Relaxed structures: I4/mmm Ba4Sb2O(001) on Fd-3m Si(100)

1 cell of Ba4Sb2O(001) on 2 of Si(100), with [100] along [001]; the film is strained by +3.4% and +3.4% in the plane and −1.9% along its normal. The learned potential PET-MAD placed the film on the substrate, for up to three pairs of terminations. DFT then relaxed up to 6 Å on each side of the interface, with the rest of the substrate held and the rest of the film rigid, and the same atoms of each slab alone.

The interface (12 Ba, 4 H, 3 O, 6 Sb and 34 Si atoms), relaxed in r2SCAN+rVV10:
59
Lattice="3.8403 3.8403 0 -3.8403 3.8403 0 0 0 64" pbc="T T F"
H -1.918 5.5 7.64
H 1.923 5.5 7.64
H -1.926 3.691 8.79
H 1.915 3.691 8.79
Si -1.92 2.223 9.014
Si 1.92 2.223 9.014
Si -0.001 1.895 10.305
Si -0.001 5.736 10.305
Si 0 3.818 11.661
Si 0 7.658 11.661
Si -1.921 3.842 13.017
Si 1.92 3.842 13.017
Si -1.92 1.92 14.372
Si 1.92 1.92 14.372
Si 0 1.92 15.73
Si 0 5.76 15.73
Si 0 0 17.087
Si 0 3.84 17.087
Si -1.92 3.84 18.445
Si 1.92 3.84 18.445
Si -1.92 1.92 19.803
Si 1.92 1.92 19.803
Si 0 1.92 21.161
Si 0 5.76 21.161
Si 0 0 22.518
Si 0 3.84 22.518
Si -1.92 3.84 23.876
Si 1.92 3.84 23.876
Si -1.92 1.92 25.234
Si 1.92 1.92 25.234
Si 0.009 1.921 26.544
Si -0.011 5.766 26.642
Si -0.038 3.775 27.945
Si 0.014 0.075 27.961
Si 1.9 3.855 29.253
Si -1.915 3.875 29.384
Si 1.102 5.691 30.571
Si -1.289 5.867 30.552
Ba 0.462 0.838 32.489
Sb 0.887 4.983 33.177
Ba 2.705 3.003 35.545
Ba -1.106 3.048 35.566
O 0.778 1.089 35.707
Sb 0.805 4.954 37.915
Ba 0.801 1.115 38.502
Ba 0.801 4.955 41.394
Sb 0.798 1.113 41.983
Ba -1.117 3.033 44.419
Ba 2.723 3.035 44.418
O 0.802 4.956 44.42
Sb 0.805 1.113 46.858
Ba 0.801 4.955 47.445
Ba 0.801 1.115 50.338
Sb 0.798 4.953 50.926
Ba -1.12 3.03 53.481
Ba 2.726 3.029 53.481
O 0.805 1.114 53.774
Sb 0.803 4.947 55.824
Ba 0.805 1.115 56.364

The strained slab of I4/mmm Ba4Sb2O(001) alone (12 Ba, 3 O and 6 Sb atoms), relaxed in r2SCAN+rVV10:
21
Lattice="3.8403 3.8403 0 -3.8403 3.8403 0 0 0 38.4" pbc="T T F"
Ba 0.81 1.155 7.277
Sb 0.811 4.991 7.775
O 0.811 1.153 9.869
Ba -1.111 3.072 10.136
Ba 2.731 3.071 10.136
Sb 0.809 4.992 12.695
Ba 0.805 1.154 13.282
Ba 0.805 4.994 16.175
Sb 0.802 1.152 16.763
Ba -1.113 3.072 19.2
Ba 2.726 3.074 19.198
O 0.806 4.995 19.201
Sb 0.809 1.152 21.638
Ba 0.805 4.994 22.226
Ba 0.805 1.154 25.118
Sb 0.802 4.992 25.706
Ba -1.116 3.068 28.261
Ba 2.729 3.068 28.262
O 0.809 1.153 28.555
Sb 0.807 4.986 30.604
Ba 0.809 1.154 31.144
